Relaxed point defects in Tb3NiSi2 (Pnma)

Each is one defect in a periodic cell, named by the atoms that it adds and removes. Nearby atoms may have rearranged, and its site needn't be the most stable one. Unless it was free, the lattice is the bulk crystal's, which may come from another functional.

One interstitial H atom (HNi8Si16Tb24, net moment 6.3 μB), relaxed in r2SCAN with the lattice free:
49
Lattice="0 8.2354 0 0.0189 0 11.3158 11.316 -12.3531 0.0191" pbc="T T T"
Si 9.08 -7.211 0.122
Si 9.07 -3.093 0.107
Tb 4.323 -3.093 0.68
Tb 4.288 1.025 0.696
Tb 0.683 1.025 1.41
Tb 0.681 5.143 1.429
Ni 7.118 -7.21 1.564
Ni 7.106 -3.093 1.557
Si 5.953 -5.163 2.143
Si 5.953 -1.023 2.143
Tb 8.892 -9.278 2.257
Tb 8.892 -5.143 2.257
H 2.636 1.025 2.63
Tb 3.256 -1.046 3.477
Tb 3.256 3.096 3.477
Si 0.309 3.092 3.558
Si 0.309 7.193 3.558
Ni 1.531 1.025 4.06
Ni 1.483 5.143 4.144
Tb 6.353 -3.093 4.271
Tb 6.373 1.025 4.285
Tb 10.003 -7.21 5.038
Tb 10.034 -3.093 5.037
Si 3.425 -3.093 5.626
Si 3.435 1.025 5.646
Si 7.922 -5.146 5.766
Si 7.922 -1.04 5.766
Tb 1.34 -1.019 6.312
Tb 1.34 3.069 6.312
Tb 5 -5.151 7.107
Tb 5 -1.035 7.107
Ni 9.882 -9.272 7.209
Ni 9.882 -5.149 7.209
Si 11.039 -11.328 7.812
Si 11.039 -7.21 7.797
Tb 8.108 -7.21 7.91
Tb 8.11 -3.093 7.917
Tb 2.456 1.025 9.098
Tb 2.454 5.143 9.091
Si 5.385 -3.093 9.24
Si 5.384 1.025 9.246
Ni 4.224 -1.033 9.817
Ni 4.224 3.083 9.817
Tb 10.652 -9.265 9.927
Tb 10.652 -5.156 9.927
Tb 7.004 -5.159 10.7
Tb 7.004 -1.026 10.7
Si 2.248 -1.044 11.227
Si 2.248 3.094 11.227
